Relaxed crystal structures

LaAu3O6 (R-3m), relaxed in r2SCAN+rVV10:
{"group": "R-3m", "cell": {"a": 7.133, "c": 10.834}, "sites": [["La", "3a", 0, 0, 0], ["Au", "9e", 0.5, 0, 0], ["O", "18h", 0.1953, -0.1953, -0.0491]]}

LaAu3O6 (C2/m), relaxed in r2SCAN+rVV10:
{"group": "C2/m", "cell": {"a": 12.595, "b": 7.036, "c": 4.186, "beta": 127.08}, "sites": [["La", "2a", 0, 0, 0], ["Au", "2b", 0, 0.5, 0], ["Au", "4e", 0.25, 0.25, 0], ["O", "4i", -0.1531, 0, 0.2332], ["O", "8j", 0.1238, 0.2889, 0.129]]}

Au3ScO6 (P-3m1), relaxed in r2SCAN+rVV10:
{"group": "P-3m1", "cell": {"a": 6.376, "c": 3.805}, "sites": [["Sc", "1a", 0, 0, 0], ["Au", "3e", 0.5, 0, 0], ["O", "6i", 0.1769, -0.1769, 0.2368]]}

LaAg3O6 (C2/m), relaxed in r2SCAN+rVV10:
{"group": "C2/m", "cell": {"a": 12.37, "b": 7.072, "c": 3.927, "beta": 123.82}, "sites": [["La", "2a", 0, 0, 0], ["Ag", "2b", 0, 0.5, 0], ["Ag", "4e", 0.25, 0.25, 0], ["O", "4i", -0.1541, 0, 0.2304], ["O", "8j", 0.1271, 0.2935, 0.1689]]}

LaNiSbO6 (P312), relaxed in r2SCAN+rVV10:
{"group": "P312", "cell": {"a": 5.053, "c": 5.227}, "sites": [["La", "1a", 0, 0, 0], ["Ni", "1d", "1/3", "2/3", 0.5], ["Sb", "1f", "2/3", "1/3", 0.5], ["O", "6l", 0.3653, -0.0163, 0.2935]]}
